Computed properties of RaSr2S3 (P-3m1)

The starting structure is a guess, made by putting other elements into another crystal's structure, with its cell estimated from like compounds, by learned potentials and a fit to DFT's volumes.

We optimised the atoms and lattice with plane-wave HSE06 in our DFT code, keeping the symmetry. We then ran r2SCAN+SOC (our DFT code) on the result. For comparison we relaxed it with r2SCAN (our DFT code) and the machine-learned potential PET-MAD-S 1.6.

Computing times, on virtual CPUs of a shared AMD EPYC server
Method | k-points | One run
HSE06 (our DFT code) | 7×7×2 | 69 s on 2 CPUs
HSE06 (VASP) | 5×5×2 | not given
r2SCAN (our DFT code) | 7×7×2 | 31 s on 1 CPU
r2SCAN+SOC (our DFT code) | 7×7×2 | 47 s on 1 CPU
r2SCAN-L (VASP) | 7×7×2 | not given
HISS (our DFT code) | 5×5×2 | 42 s on 2 CPUs
PET-MAD-S 1.6 | n/a | under 1 s on 1 CPU
One run is the wall time to compute the 6-atom cell from scratch, at fixed geometry with those k-points, plus any analysis of its bands, orbitals and charges, which differs between methods. Semilocal runs correct the energies, forces and stresses of HSE06 (VASP) and HISS (our DFT code) for a coarse k-mesh, and a single run's time leaves them out.

The formation energy's elemental references include the S8 molecule.

{"space_group": "P-3m1 (No. 164)", "abc_angstrom": [4.391, 4.391, 10.825], "angles": [90, 90, 120], "sites": [["S", "1b", 0, 0, 0.5], ["S", "2d", 0.3333, 0.6667, 0.1853], ["Sr", "2d", 0.6667, 0.3333, 0.3425], ["Ra", "1a", 0, 0, 0]]}

Ra has 6 S at 3.23 Å; Sr has 6 S at 3.05 to 3.06 Å.

Property | HSE06 | r2SCAN | r2SCAN+SOC | PET-MAD-S 1.6
Band gap (eV) | 3.28 | 2.74 | 2.70 | n/a
Formation energy (eV/atom) | −2.244 | −2.395 | n/a | −2.409
Volume per atom (Å³) | 30.13 | 30.31 | n/a | 30.17
Bulk modulus (GPa) | n/a | n/a | n/a | 51
Harmonic-mean electron mass (m_e) | n/a | 0.444 | 0.441 | n/a
Harmonic-mean hole mass (m_e) | n/a | 0.68 | 0.58 | n/a

In HSE06 the gap is indirect; the valence edge is mainly S p.

At 0 K, PBEsol in our DFT code finds no imaginary vibration at the zone centre.